Relaxed structures from a DFT study of the reaction O-TiCl3* + H2O → O-TiCl2(OH)* + HCl (co-reactant's ligand exchange; following O-H* + TiCl4 → O-TiCl3* + HCl; the grafted Ti is bonded to one O and one OH of the surface) on amorphous InGaZnO4 with 6.9 OH per nm²

They can include metastable forms and reference structures, such as a clean host or a free molecule. Learned potentials proposed many of the starting structures, and made any amorphous part.

A slab (Cl3Ga12H13In12O55TiZn12), relaxed in r2SCAN+rVV10 with the first 49 atoms held:
108
Lattice="10.829 0 0 0.3179 10.7511 0 0 0 30" pbc="T T F"
H 6.159 1.301 6.038
H 9.985 6.903 6
O 6.706 1.677 6.732
H 1.831 8.44 6.737
O 10.09 6.826 6.95
O 8.868 9.608 7.05
H 6.772 5.285 7.134
O 2.513 8.651 7.381
H 3.297 10.146 7.561
Zn 3.717 7.121 7.902
Zn 6.086 3.032 8.03
O 6.423 4.947 7.963
O 2.601 5.678 8.016
In 7.698 0.346 8.124
Zn 0.766 6.134 8.088
Ga 9.493 8.29 8.071
O 3.888 10.652 8.162
O 5.386 7.717 8.442
O 4.489 2.702 9.114
O 0.259 7.92 9.051
O 1.716 3.176 9.243
Zn 1.709 9.127 9.236
Ga 4.83 9.322 9.173
O 7.258 2.042 9.269
In 2.622 1.39 9.402
H 9.552 5.044 9.396
O 10.501 5.272 9.447
O 6.345 10.305 9.376
O 8.415 7.617 9.45
In 3.377 4.463 9.578
In 6.727 6.307 9.645
O 9.246 10.389 9.787
O 0.994 0.127 9.881
O 3.435 8.629 10.243
In 5.629 1.426 10.6
O 8.09 4.944 10.619
O 4.987 5.459 10.582
Ga 10.218 0.599 10.681
O 9.913 2.411 10.734
Zn 8.079 2.971 10.749
In 10.23 7.105 10.838
In 7.68 9.351 10.783
In 0.573 3.853 10.89
O 3.678 0.929 11.12
O 2.184 5.177 11.183
Zn 4.381 7.154 11.381
O 6.287 7.765 11.385
O 6.467 2.804 11.964
Zn 2.419 8.977 11.968
O 0.559 8.513 11.877
O 6.588 0.073 11.987
O 1.528 2.353 12.116
O 10.397 5.54 12.206
Zn 5.671 4.566 12.29
Ga 8.678 4.981 12.435
O 9.955 0.346 12.519
O 8.757 8.325 12.453
Ga 2.886 1.19 12.861
O 3.306 7.318 12.899
Ga 7.111 7.54 13.065
Ga 10.278 9.341 13.086
O 8.916 3.319 13.205
O 7.185 5.717 13.237
In 2.316 5.424 13.274
O 3.05 10.111 13.314
In 10.752 2.173 13.464
In 6.52 1.25 13.618
O 4.283 4.625 13.678
O 4.44 1.656 13.873
O 5.983 8.431 14.205
Zn 4.068 8.615 14.162
O 1.644 1.348 14.457
O 0.988 4.044 14.532
O 1.267 6.602 14.726
Ga 4.721 3.234 14.771
O 10.762 9.652 14.831
O 6.597 2.95 14.997
Ga 8.402 3.358 15.009
O 7.31 0.026 15.169
H 1.803 7.3 15.166
Zn 1.836 10.331 15.201
O 9.687 2.066 15.413
O 8.412 7.944 15.539
O 9.141 4.902 15.623
Ga 7.012 9.118 15.571
Ga 0.242 5.346 15.734
O 2.793 8.702 15.663
Zn 9.152 0.292 15.776
H 6.221 5.805 15.815
In 1.564 2.564 16.112
O 3.654 3.178 16.297
Zn 10.33 8.439 16.272
Ga 8.539 6.39 16.557
H 3.12 8.599 16.562
O 6.654 5.953 16.669
H 3.692 4.013 16.795
O 10.389 6.679 16.909
O 1.396 0.682 17.008
O 5.941 8.743 17.063
O 0.98 4.271 17.165
Cl 3.809 6.252 17.237
O 9.968 10.047 17.377
H 0.632 0.457 17.557
Ti 5.76 7.268 17.93
H 0.647 4.402 18.057
H 9.355 9.932 18.108
Cl 7.993 6.969 18.821
Cl 5.03 7.787 19.969

A slab (Cl3Ga12H15In12O56TiZn12), relaxed in r2SCAN+rVV10 with the first 49 atoms held:
111
Lattice="10.829 0 0 0.3179 10.7511 0 0 0 30" pbc="T T F"
H 6.159 1.301 6.038
H 9.985 6.903 6
O 6.706 1.677 6.732
H 1.831 8.44 6.737
O 10.09 6.826 6.95
O 8.868 9.608 7.05
H 6.772 5.285 7.134
O 2.513 8.651 7.381
H 3.297 10.146 7.561
Zn 3.717 7.121 7.902
Zn 6.086 3.032 8.03
O 6.423 4.947 7.963
O 2.601 5.678 8.016
In 7.698 0.346 8.124
Zn 0.766 6.134 8.088
Ga 9.493 8.29 8.071
O 3.888 10.652 8.162
O 5.386 7.717 8.442
O 4.489 2.702 9.114
O 0.259 7.92 9.051
O 1.716 3.176 9.243
Zn 1.709 9.127 9.236
Ga 4.83 9.322 9.173
O 7.258 2.042 9.269
In 2.622 1.39 9.402
H 9.552 5.044 9.396
O 10.501 5.272 9.447
O 6.345 10.305 9.376
O 8.415 7.617 9.45
In 3.377 4.463 9.578
In 6.727 6.307 9.645
O 9.246 10.389 9.787
O 0.994 0.127 9.881
O 3.435 8.629 10.243
In 5.629 1.426 10.6
O 8.09 4.944 10.619
O 4.987 5.459 10.582
Ga 10.218 0.599 10.681
O 9.913 2.411 10.734
Zn 8.079 2.971 10.749
In 10.23 7.105 10.838
In 7.68 9.351 10.783
In 0.573 3.853 10.89
O 3.678 0.929 11.12
O 2.184 5.177 11.183
Zn 4.381 7.154 11.381
O 6.287 7.765 11.385
O 6.467 2.804 11.964
Zn 2.419 8.977 11.968
O 0.556 8.514 11.879
O 6.588 0.073 11.988
O 1.528 2.352 12.123
O 10.397 5.539 12.204
Zn 5.67 4.565 12.29
Ga 8.677 4.983 12.435
O 9.955 0.345 12.519
O 8.752 8.323 12.455
Ga 2.886 1.192 12.858
O 3.306 7.319 12.9
Ga 7.103 7.541 13.064
Ga 10.269 9.338 13.087
O 8.914 3.321 13.204
O 7.184 5.718 13.239
In 2.315 5.426 13.275
O 3.059 10.112 13.309
In 10.747 2.176 13.467
In 6.511 1.252 13.618
O 4.284 4.629 13.681
O 4.433 1.664 13.872
O 5.976 8.416 14.216
Zn 4.053 8.59 14.2
O 1.631 1.338 14.468
O 0.991 4.038 14.534
O 1.264 6.599 14.719
Ga 4.722 3.24 14.775
O 10.745 9.655 14.831
O 6.597 2.952 14.995
Ga 8.401 3.365 15.009
Zn 1.837 10.305 15.133
O 7.281 0.027 15.175
H 1.792 7.311 15.158
O 9.678 2.064 15.412
O 9.148 4.911 15.612
O 8.428 7.972 15.564
O 2.744 8.684 15.648
Ga 7.004 9.112 15.578
Zn 9.127 0.286 15.746
Ga 0.247 5.352 15.734
H 6.237 5.841 15.735
In 1.568 2.567 16.113
O 3.661 3.159 16.305
Zn 10.365 8.457 16.313
Ga 8.549 6.4 16.549
O 6.652 5.963 16.601
H 2.941 8.684 16.612
H 3.701 3.994 16.804
O 10.395 6.685 16.911
O 1.378 0.718 17.083
O 5.936 8.717 17.069
O 0.978 4.273 17.162
Cl 3.807 6.2 17.2
O 10.003 10.097 17.366
H 0.507 0.505 17.458
Ti 5.739 7.221 17.888
H 0.681 4.431 18.061
H 9.431 10.004 18.132
H 2.535 10.16 18.092
O 2.67 9.208 18.255
Cl 7.962 6.877 18.811
H 3.314 9.11 18.964
Cl 5.038 7.703 19.977

A slab (Cl3Ga12H15In12O56TiZn12), relaxed in r2SCAN+rVV10 with the first 49 atoms held:
111
Lattice="10.829 0 0 0.3179 10.7511 0 0 0 30" pbc="T T F"
H 6.159 1.301 6.038
H 9.985 6.903 6
O 6.706 1.677 6.732
H 1.831 8.44 6.737
O 10.09 6.826 6.95
O 8.868 9.608 7.05
H 6.772 5.285 7.134
O 2.513 8.651 7.381
H 3.297 10.146 7.561
Zn 3.717 7.121 7.902
Zn 6.086 3.032 8.03
O 6.423 4.947 7.963
O 2.601 5.678 8.016
In 7.698 0.346 8.124
Zn 0.766 6.134 8.088
Ga 9.493 8.29 8.071
O 3.888 10.652 8.162
O 5.386 7.717 8.442
O 4.489 2.702 9.114
O 0.259 7.92 9.051
O 1.716 3.176 9.243
Zn 1.709 9.127 9.236
Ga 4.83 9.322 9.173
O 7.258 2.042 9.269
In 2.622 1.39 9.402
H 9.552 5.044 9.396
O 10.501 5.272 9.447
O 6.345 10.305 9.376
O 8.415 7.617 9.45
In 3.377 4.463 9.578
In 6.727 6.307 9.645
O 9.246 10.389 9.787
O 0.994 0.127 9.881
O 3.435 8.629 10.243
In 5.629 1.426 10.6
O 8.09 4.944 10.619
O 4.987 5.459 10.582
Ga 10.218 0.599 10.681
O 9.913 2.411 10.734
Zn 8.079 2.971 10.749
In 10.23 7.105 10.838
In 7.68 9.351 10.783
In 0.573 3.853 10.89
O 3.678 0.929 11.12
O 2.184 5.177 11.183
Zn 4.381 7.154 11.381
O 6.287 7.765 11.385
O 6.467 2.804 11.964
Zn 2.419 8.977 11.968
O 0.564 8.506 11.877
O 6.568 0.061 11.985
O 1.544 2.363 12.119
Zn 5.595 4.504 12.213
O 10.383 5.549 12.213
Ga 8.666 4.968 12.442
O 9.966 0.339 12.521
O 8.76 8.321 12.459
Ga 2.929 1.216 12.889
O 3.312 7.307 12.91
Ga 7.115 7.548 13.059
Ga 10.292 9.337 13.095
O 8.948 3.328 13.227
O 7.157 5.711 13.247
In 2.278 5.412 13.269
O 3.094 10.108 13.31
In 10.781 2.164 13.47
O 4.18 4.5 13.524
In 6.512 1.212 13.634
O 4.465 1.695 13.928
Zn 4.098 8.622 14.15
O 6.009 8.379 14.262
O 1.67 1.325 14.453
O 0.965 4.031 14.551
H 6.307 5.47 14.737
Ga 4.82 3.334 14.801
O 1.308 6.562 14.806
O 10.821 9.596 14.831
O 6.676 2.852 14.994
Ga 8.457 3.32 15.036
O 7.744 10.703 15.084
H 1.845 7.277 15.223
Zn 1.898 10.298 15.215
O 9.754 2.049 15.425
O 5.775 5.26 15.551
H 5.108 5.959 15.634
O 8.428 7.867 15.601
Ga 7.076 9.1 15.596
O 9.117 4.892 15.699
O 2.858 8.643 15.685
Zn 9.222 0.271 15.776
Ga 0.252 5.313 15.788
In 1.629 2.548 16.106
O 3.682 3.246 16.288
Zn 10.378 8.424 16.315
H 3.222 8.543 16.574
Ga 8.621 6.388 16.687
H 3.739 4.01 16.879
O 1.493 0.661 16.998
O 10.428 6.659 17.005
O 6.073 8.951 17.139
O 1.021 4.24 17.188
H 6.496 5.58 17.169
O 10.087 10.061 17.368
H 0.737 0.427 17.555
O 7.1 6.123 17.715
Cl 4.2 6.508 17.838
H 0.728 4.367 18.094
H 9.474 9.902 18.098
Ti 6.117 7.808 18.427
Cl 8.28 8.177 19.196
Cl 5.109 8.687 20.194

A slab (Cl3Ga12H15In12O56TiZn12), relaxed in r2SCAN+rVV10 with the first 49 atoms held:
111
Lattice="10.829 0 0 0.3179 10.7511 0 0 0 30" pbc="T T F"
H 6.159 1.301 6.038
H 9.985 6.903 6
O 6.706 1.677 6.732
H 1.831 8.44 6.737
O 10.09 6.826 6.95
O 8.868 9.608 7.05
H 6.772 5.285 7.134
O 2.513 8.651 7.381
H 3.297 10.146 7.561
Zn 3.717 7.121 7.902
Zn 6.086 3.032 8.03
O 6.423 4.947 7.963
O 2.601 5.678 8.016
In 7.698 0.346 8.124
Zn 0.766 6.134 8.088
Ga 9.493 8.29 8.071
O 3.888 10.652 8.162
O 5.386 7.717 8.442
O 4.489 2.702 9.114
O 0.259 7.92 9.051
O 1.716 3.176 9.243
Zn 1.709 9.127 9.236
Ga 4.83 9.322 9.173
O 7.258 2.042 9.269
In 2.622 1.39 9.402
H 9.552 5.044 9.396
O 10.501 5.272 9.447
O 6.345 10.305 9.376
O 8.415 7.617 9.45
In 3.377 4.463 9.578
In 6.727 6.307 9.645
O 9.246 10.389 9.787
O 0.994 0.127 9.881
O 3.435 8.629 10.243
In 5.629 1.426 10.6
O 8.09 4.944 10.619
O 4.987 5.459 10.582
Ga 10.218 0.599 10.681
O 9.913 2.411 10.734
Zn 8.079 2.971 10.749
In 10.23 7.105 10.838
In 7.68 9.351 10.783
In 0.573 3.853 10.89
O 3.678 0.929 11.12
O 2.184 5.177 11.183
Zn 4.381 7.154 11.381
O 6.287 7.765 11.385
O 6.467 2.804 11.964
Zn 2.419 8.977 11.968
O 0.563 8.506 11.881
O 6.596 0.081 11.981
O 1.532 2.352 12.116
O 10.402 5.54 12.21
Zn 5.674 4.572 12.286
Ga 8.681 4.983 12.431
O 8.763 8.321 12.445
O 9.963 0.341 12.521
Ga 2.888 1.186 12.864
O 3.297 7.316 12.899
Ga 7.113 7.54 13.069
Ga 10.281 9.336 13.089
O 8.915 3.305 13.182
O 7.187 5.717 13.224
In 2.301 5.432 13.273
O 3.047 10.106 13.325
In 10.757 2.168 13.459
In 6.516 1.259 13.613
O 4.257 4.611 13.642
O 4.44 1.657 13.884
O 5.985 8.485 14.162
Zn 4.068 8.596 14.173
O 1.645 1.346 14.461
O 0.978 4.048 14.533
Ga 4.713 3.253 14.758
O 1.273 6.601 14.773
O 10.777 9.637 14.835
O 6.59 2.974 15.012
Ga 8.4 3.352 14.978
O 7.343 0.044 15.143
H 1.817 7.295 15.215
Zn 1.858 10.319 15.205
O 9.694 2.083 15.414
O 9.125 4.927 15.542
O 8.39 7.941 15.469
Ga 7.008 9.148 15.54
Ga 0.229 5.344 15.736
O 2.807 8.675 15.687
Zn 9.175 0.301 15.774
In 1.565 2.569 16.109
O 3.645 3.219 16.289
Zn 10.329 8.453 16.298
Ga 8.547 6.413 16.469
H 3.173 8.58 16.574
H 3.689 4.052 16.79
H 6.397 5.405 16.909
O 10.328 6.677 16.941
O 1.404 0.688 17.007
O 5.965 8.785 17.017
O 0.955 4.277 17.166
O 6.978 6.029 17.362
Cl 4.091 6.257 17.377
O 9.983 10.064 17.377
H 0.648 0.456 17.564
H 0.623 4.413 18.057
H 9.337 9.891 18.073
Ti 5.854 7.582 18.25
Cl 8.033 8.046 19.09
Cl 4.577 8.674 19.765
O 5.965 6.014 19.931
H 6.883 6.05 20.228
H 5.441 6.388 20.651

A slab (Cl3Ga12H15In12O56TiZn12), relaxed in r2SCAN+rVV10 with the first 49 atoms held:
111
Lattice="10.829 0 0 0.3179 10.7511 0 0 0 30" pbc="T T F"
H 6.159 1.301 6.038
H 9.985 6.903 6
O 6.706 1.677 6.732
H 1.832 8.44 6.737
O 10.09 6.826 6.95
O 8.868 9.608 7.05
H 6.772 5.285 7.134
O 2.513 8.651 7.381
H 3.297 10.146 7.561
Zn 3.717 7.121 7.902
Zn 6.086 3.032 8.03
O 6.423 4.947 7.963
O 2.601 5.678 8.016
In 7.698 0.346 8.124
Zn 0.766 6.134 8.088
Ga 9.493 8.29 8.071
O 3.888 10.652 8.162
O 5.386 7.717 8.442
O 4.489 2.702 9.114
O 0.259 7.92 9.051
O 1.716 3.176 9.243
Zn 1.709 9.127 9.236
Ga 4.83 9.322 9.173
O 7.258 2.042 9.269
In 2.622 1.39 9.402
H 9.552 5.044 9.396
O 10.501 5.272 9.447
O 8.415 7.617 9.45
O 6.345 10.305 9.376
In 3.377 4.463 9.578
In 6.727 6.307 9.645
O 9.246 10.39 9.787
O 0.994 0.127 9.881
O 3.435 8.628 10.243
In 5.629 1.426 10.6
O 8.09 4.944 10.619
O 4.987 5.459 10.582
Ga 10.218 0.599 10.681
O 9.913 2.411 10.734
Zn 8.079 2.971 10.749
In 10.23 7.105 10.838
In 7.68 9.351 10.783
In 0.573 3.853 10.89
O 3.678 0.929 11.12
O 2.184 5.177 11.183
Zn 4.381 7.154 11.381
O 6.286 7.765 11.385
O 6.467 2.804 11.964
Zn 2.419 8.978 11.968
O 0.551 8.527 11.87
O 6.575 0.071 11.985
O 1.527 2.343 12.106
O 10.394 5.526 12.196
Zn 5.683 4.582 12.279
Ga 8.679 4.972 12.438
O 9.94 0.354 12.518
O 8.753 8.319 12.456
Ga 2.876 1.186 12.847
O 3.315 7.328 12.906
Ga 7.105 7.54 13.075
Ga 10.265 9.346 13.087
O 8.903 3.297 13.206
O 7.186 5.71 13.228
In 2.318 5.436 13.266
O 3.044 10.114 13.315
In 10.756 2.176 13.464
In 6.618 1.283 13.592
O 4.28 4.598 13.652
O 4.465 1.625 13.906
Zn 4.053 8.628 14.224
O 5.97 8.341 14.251
O 1.655 1.348 14.454
O 0.992 4.038 14.52
O 1.194 6.604 14.641
Ga 4.753 3.249 14.767
O 10.759 9.667 14.823
O 6.617 2.949 15.002
Ga 8.421 3.376 15.024
O 7.382 0.018 15.102
H 4.437 0.498 15.064
H 1.71 7.333 15.075
Zn 1.833 10.319 15.183
O 9.718 2.093 15.435
O 9.14 4.95 15.563
O 8.364 8.037 15.632
O 2.628 8.595 15.626
Ga 6.894 9.197 15.605
Ga 0.226 5.368 15.7
H 6.218 5.927 15.713
O 4.906 10.45 15.655
Zn 9.177 0.301 15.77
In 1.553 2.58 16.101
O 3.674 3.151 16.286
Zn 10.298 8.476 16.285
Ga 8.525 6.423 16.533
H 2.915 8.401 16.525
H 4.57 10.646 16.538
O 6.641 5.919 16.585
H 3.721 3.976 16.8
O 10.384 6.702 16.882
O 1.516 0.686 17.006
O 0.962 4.29 17.137
Cl 3.8 6.23 17.203
O 6.048 8.649 17.221
O 10.063 10.111 17.388
H 0.763 0.438 17.562
H 0.667 4.452 18.036
Ti 5.796 7.134 17.968
H 9.461 10.019 18.133
Cl 8.002 6.664 18.846
Cl 5.063 7.53 20.042

A slab (Cl2Ga12H14In12O56TiZn12), relaxed in r2SCAN+rVV10 with the first 49 atoms held:
109
Lattice="10.829 0 0 0.3179 10.7511 0 0 0 30" pbc="T T F"
H 6.159 1.301 6.038
H 9.985 6.903 6
O 6.706 1.677 6.732
H 1.831 8.44 6.737
O 10.09 6.826 6.95
O 8.868 9.608 7.05
H 6.772 5.285 7.134
O 2.513 8.651 7.381
H 3.297 10.146 7.561
Zn 3.717 7.121 7.902
Zn 6.086 3.032 8.03
O 6.423 4.947 7.963
O 2.601 5.678 8.016
In 7.698 0.346 8.124
Zn 0.766 6.134 8.088
Ga 9.493 8.29 8.071
O 3.888 10.652 8.162
O 5.386 7.717 8.442
O 4.489 2.702 9.114
O 0.259 7.92 9.051
O 1.716 3.176 9.243
Zn 1.709 9.127 9.236
Ga 4.83 9.322 9.173
O 7.258 2.042 9.269
In 2.622 1.39 9.402
H 9.552 5.044 9.396
O 10.501 5.272 9.447
O 6.345 10.305 9.376
O 8.415 7.617 9.45
In 3.377 4.463 9.578
In 6.727 6.307 9.645
O 9.246 10.389 9.787
O 0.994 0.127 9.881
O 3.435 8.629 10.243
In 5.629 1.426 10.6
O 8.09 4.944 10.619
O 4.987 5.459 10.582
Ga 10.218 0.599 10.681
O 9.913 2.411 10.734
Zn 8.079 2.971 10.749
In 10.23 7.105 10.838
In 7.68 9.351 10.783
In 0.573 3.853 10.89
O 3.678 0.929 11.12
O 2.184 5.177 11.183
Zn 4.381 7.154 11.381
O 6.287 7.765 11.385
O 6.467 2.804 11.964
Zn 2.419 8.977 11.968
O 0.56 8.507 11.876
O 6.626 0.096 11.973
O 1.529 2.348 12.115
O 10.403 5.545 12.213
Zn 5.66 4.545 12.261
Ga 8.678 4.989 12.438
O 8.768 8.319 12.442
O 9.966 0.341 12.516
Ga 2.879 1.16 12.868
O 3.268 7.297 12.877
Ga 7.109 7.587 13.063
Ga 10.285 9.337 13.087
O 8.926 3.33 13.196
O 7.176 5.744 13.247
In 2.229 5.45 13.265
O 3.041 10.084 13.344
In 10.753 2.165 13.461
In 6.497 1.189 13.646
O 4.304 4.663 13.714
O 4.432 1.678 13.866
O 5.984 8.58 14.091
Zn 4.014 8.477 14.279
O 1.65 1.366 14.462
O 1.013 4.072 14.538
Ga 4.759 3.23 14.784
H 4.4 5.851 14.773
O 1.221 6.649 14.752
O 10.727 9.648 14.838
O 6.621 2.909 14.971
Ga 8.421 3.34 15.005
H 6.682 5.655 14.991
H 1.775 7.302 15.235
Zn 1.8 10.353 15.193
O 7.253 0.015 15.252
O 9.683 2.034 15.391
O 4.319 6.574 15.471
O 9.196 4.874 15.603
O 8.368 7.933 15.572
Ga 6.941 9.091 15.591
Zn 9.115 0.273 15.787
Ga 0.244 5.366 15.768
O 2.706 8.757 15.773
O 6.681 5.7 15.975
In 1.599 2.594 16.112
O 3.689 3.21 16.307
Zn 10.287 8.43 16.286
Ga 8.504 6.335 16.544
H 3.084 8.816 16.656
H 3.76 3.971 16.908
O 10.339 6.677 16.95
Ti 5.39 6.763 16.926
O 5.741 8.485 16.89
O 1.399 0.733 17.027
O 1.026 4.303 17.17
O 9.972 10.055 17.389
H 0.619 0.527 17.559
H 0.725 4.443 18.071
H 9.365 9.955 18.127
Cl 4.014 5.895 18.507
Cl 7.469 6.443 18.553

A slab (Cl2Ga12H14In12O56TiZn12), relaxed in r2SCAN+rVV10 with the first 49 atoms held:
109
Lattice="10.829 0 0 0.3179 10.7511 0 0 0 30" pbc="T T F"
H 6.159 1.301 6.038
H 9.985 6.903 6
O 6.706 1.677 6.732
H 1.831 8.44 6.737
O 10.09 6.826 6.95
O 8.868 9.608 7.05
H 6.772 5.285 7.134
O 2.513 8.651 7.381
H 3.297 10.146 7.561
Zn 3.717 7.121 7.902
Zn 6.086 3.032 8.03
O 6.423 4.947 7.963
O 2.601 5.678 8.016
In 7.698 0.346 8.124
Zn 0.766 6.134 8.088
Ga 9.493 8.29 8.071
O 3.888 10.652 8.162
O 5.386 7.717 8.442
O 4.489 2.702 9.114
O 0.259 7.92 9.051
O 1.716 3.176 9.243
Zn 1.709 9.127 9.236
Ga 4.83 9.322 9.173
O 7.258 2.042 9.269
In 2.622 1.39 9.402
H 9.552 5.044 9.396
O 10.501 5.272 9.447
O 6.345 10.305 9.376
O 8.415 7.617 9.45
In 3.377 4.463 9.578
In 6.727 6.307 9.645
O 9.246 10.389 9.787
O 0.994 0.127 9.881
O 3.435 8.629 10.243
In 5.629 1.426 10.6
O 8.09 4.944 10.619
O 4.987 5.459 10.582
Ga 10.218 0.599 10.681
O 9.913 2.411 10.734
Zn 8.079 2.971 10.749
In 10.23 7.105 10.838
In 7.68 9.351 10.783
In 0.573 3.853 10.89
O 3.678 0.929 11.12
O 2.184 5.177 11.183
Zn 4.381 7.154 11.381
O 6.287 7.765 11.385
O 6.467 2.804 11.964
Zn 2.419 8.977 11.968
O 0.563 8.505 11.884
O 6.591 0.075 11.987
O 1.525 2.354 12.118
O 10.4 5.547 12.208
Zn 5.683 4.56 12.26
Ga 8.681 4.986 12.435
O 9.968 0.34 12.522
O 8.763 8.325 12.452
Ga 2.88 1.197 12.863
O 3.3 7.324 12.905
Ga 7.116 7.549 13.059
Ga 10.284 9.339 13.091
O 8.924 3.322 13.189
O 7.188 5.724 13.241
In 2.326 5.42 13.275
O 3.026 10.115 13.325
In 10.752 2.175 13.475
In 6.491 1.212 13.64
O 4.294 4.626 13.629
O 4.422 1.663 13.896
O 5.977 8.467 14.15
Zn 4.063 8.623 14.162
O 1.645 1.36 14.465
O 0.995 4.055 14.532
Ga 4.742 3.266 14.754
O 1.309 6.576 14.778
O 10.761 9.619 14.846
O 6.599 2.924 14.975
Ga 8.395 3.341 14.99
H 1.726 7.363 15.17
Zn 1.816 10.331 15.192
O 7.565 10.745 15.223
O 9.651 2.028 15.384
H 6.31 5.748 15.382
O 9.15 4.874 15.603
O 8.364 7.938 15.585
Ga 6.934 9.079 15.605
Ga 0.22 5.336 15.748
Zn 9.104 0.271 15.782
O 2.869 8.741 15.756
In 1.652 2.596 16.107
O 3.677 3.362 16.275
O 6.596 5.814 16.308
Zn 10.256 8.434 16.308
H 3.276 6.761 16.414
Ga 8.48 6.335 16.542
H 3.652 4.296 16.574
O 4.036 6.192 16.606
H 3.327 8.957 16.578
O 10.342 6.665 16.907
O 5.737 8.568 16.946
O 1.472 0.705 17.002
O 0.99 4.276 17.166
O 9.966 10.062 17.388
Ti 5.471 6.938 17.51
H 0.727 0.505 17.583
H 0.668 4.396 18.063
H 9.366 9.975 18.133
Cl 7.7 6.611 18.692
Cl 4.522 7.086 19.54

A slab (Cl2Ga12H14In12O56TiZn12), relaxed in r2SCAN+rVV10 with the first 49 atoms held:
109
Lattice="10.829 0 0 0.3179 10.7511 0 0 0 30" pbc="T T F"
H 6.159 1.301 6.038
H 9.985 6.903 6
O 6.706 1.677 6.732
H 1.832 8.44 6.737
O 10.09 6.826 6.95
O 8.868 9.608 7.05
H 6.772 5.285 7.134
O 2.513 8.651 7.381
H 3.297 10.146 7.561
Zn 3.717 7.121 7.902
Zn 6.086 3.032 8.03
O 6.423 4.947 7.963
O 2.601 5.678 8.016
In 7.698 0.346 8.124
Zn 0.766 6.134 8.088
Ga 9.493 8.29 8.071
O 3.888 10.652 8.162
O 5.386 7.717 8.442
O 4.489 2.702 9.114
O 0.259 7.92 9.051
O 1.716 3.176 9.243
Zn 1.709 9.127 9.236
Ga 4.83 9.322 9.173
O 7.258 2.042 9.269
In 2.622 1.39 9.402
H 9.552 5.044 9.396
O 10.501 5.272 9.447
O 8.415 7.617 9.45
O 6.345 10.305 9.376
In 3.377 4.463 9.578
In 6.727 6.307 9.645
O 9.246 10.39 9.787
O 0.994 0.127 9.881
O 3.435 8.628 10.243
In 5.629 1.426 10.6
O 8.09 4.944 10.619
O 4.987 5.459 10.582
Ga 10.218 0.599 10.681
O 9.913 2.411 10.734
Zn 8.079 2.971 10.749
In 10.23 7.105 10.838
In 7.68 9.351 10.783
In 0.573 3.853 10.89
O 3.678 0.929 11.12
O 2.184 5.177 11.183
Zn 4.381 7.154 11.381
O 6.286 7.765 11.385
O 6.467 2.804 11.964
Zn 2.419 8.978 11.968
O 0.564 8.509 11.876
O 6.581 0.07 11.987
O 1.531 2.357 12.12
O 10.399 5.541 12.208
Zn 5.672 4.566 12.284
Ga 8.68 4.98 12.434
O 8.765 8.326 12.439
O 9.96 0.344 12.519
Ga 2.885 1.192 12.863
O 3.296 7.316 12.896
Ga 7.124 7.545 13.066
Ga 10.283 9.339 13.082
O 8.916 3.31 13.189
O 7.187 5.719 13.231
In 2.309 5.425 13.279
O 3.05 10.112 13.317
In 10.754 2.173 13.465
In 6.502 1.238 13.62
O 4.294 4.649 13.686
O 4.429 1.675 13.879
O 5.973 8.429 14.194
Zn 4.064 8.612 14.155
O 1.642 1.341 14.461
O 0.987 4.046 14.538
Ga 4.734 3.256 14.775
O 1.277 6.592 14.763
O 10.772 9.639 14.83
O 6.597 2.927 14.993
Ga 8.394 3.337 14.99
O 7.303 0.014 15.164
H 1.813 7.294 15.199
Zn 1.845 10.322 15.21
O 9.681 2.052 15.401
O 8.408 7.921 15.448
H 6.111 5.972 15.493
O 9.144 4.875 15.591
Ga 7.01 9.104 15.562
O 2.81 8.688 15.672
Zn 9.153 0.277 15.752
Ga 0.228 5.343 15.753
In 1.586 2.57 16.106
Zn 10.3 8.407 16.238
O 3.66 3.225 16.299
O 6.524 5.958 16.368
Ga 8.471 6.354 16.465
H 3.148 8.575 16.567
H 3.687 4.066 16.789
O 10.324 6.666 16.917
O 1.41 0.688 17.013
O 6.001 8.69 17.076
O 0.968 4.261 17.173
O 9.933 10.021 17.357
Cl 3.765 6.282 17.506
H 0.643 0.473 17.56
Ti 5.874 7.149 17.854
H 0.636 4.379 18.066
H 9.305 9.961 18.081
O 7.757 6.605 18.233
H 8.271 6.932 18.975
Cl 5.651 7.593 20.051
